Relaxed crystal structures

ThSnGe (Cmcm), relaxed in r2SCAN+rVV10:
{"group": "Cmcm", "cell": {"a": 4.313, "b": 17.238, "c": 4.116}, "sites": [["Th", "4c", 0, 0.099, 0.25], ["Sn", "4c", 0, 0.7489, 0.25], ["Ge", "4c", 0, 0.4507, 0.25]]}

TbSnGe (Cmcm), relaxed in r2SCAN+rVV10:
{"group": "Cmcm", "cell": {"a": 4.238, "b": 16.553, "c": 4.022}, "sites": [["Tb", "4c", 0, 0.0956, 0.25], ["Sn", "4c", 0, 0.7445, 0.25], ["Ge", "4c", 0, 0.4496, 0.25]]}

PrSnGe (Cmcm), relaxed in r2SCAN+rVV10:
{"group": "Cmcm", "cell": {"a": 4.326, "b": 17.69, "c": 4.076}, "sites": [["Pr", "4c", 0, 0.0979, 0.25], ["Sn", "4c", 0, 0.7429, 0.25], ["Ge", "4c", 0, 0.4551, 0.25]]}

NbGaGe (Cmcm), relaxed in r2SCAN+rVV10:
{"group": "Cmcm", "cell": {"a": 3.668, "b": 14.371, "c": 3.674}, "sites": [["Nb", "4c", 0, 0.1004, 0.25], ["Ga", "4c", 0, 0.7491, 0.25], ["Ge", "4c", 0, 0.4342, 0.25]]}

TbGeBi (Cmcm), relaxed in r2SCAN+rVV10:
{"group": "Cmcm", "cell": {"a": 4.436, "b": 16.496, "c": 4.137}, "sites": [["Tb", "4c", 0, 0.0946, 0.25], ["Ge", "4c", 0, 0.4507, 0.25], ["Bi", "4c", 0, 0.7467, 0.25]]}
